Relaxed point defects in KGdO2 (R-3m)

Each is one defect in a periodic cell, named by the atoms that it adds and removes. Nearby atoms may have rearranged, and its site needn't be the most stable one. Unless it was free, the lattice is the bulk crystal's, which may come from another functional.

One interstitial O atom (Gd4K4O9), relaxed in r2SCAN with the lattice free:
17
Lattice="2.0029 1.1564 6.3874 1.6473 4.9898 -6.1599 -0.2037 16.0383 -12.3194" pbc="T T T"
O 1.486 19.121 -16.399
Gd 1.457 17.087 -15.25
K 1.574 13.089 -12.242
K 1.92 19.372 -11.966
O 1.527 11.066 -10.298
O 1.722 17.208 -10.21
Gd 1.561 9.064 -9.09
Gd 1.647 15.175 -9.065
O 1.641 13.096 -8.003
O 3.401 16.189 -7.767
K 1.654 5.107 -6.082
K 1.747 11.194 -5.972
O 1.798 9.234 -4.051
Gd 1.636 7.091 -3.083
O 1.693 5.162 -1.844
O 3.175 7.98 -1.738
O 0.573 2.439 -1.184
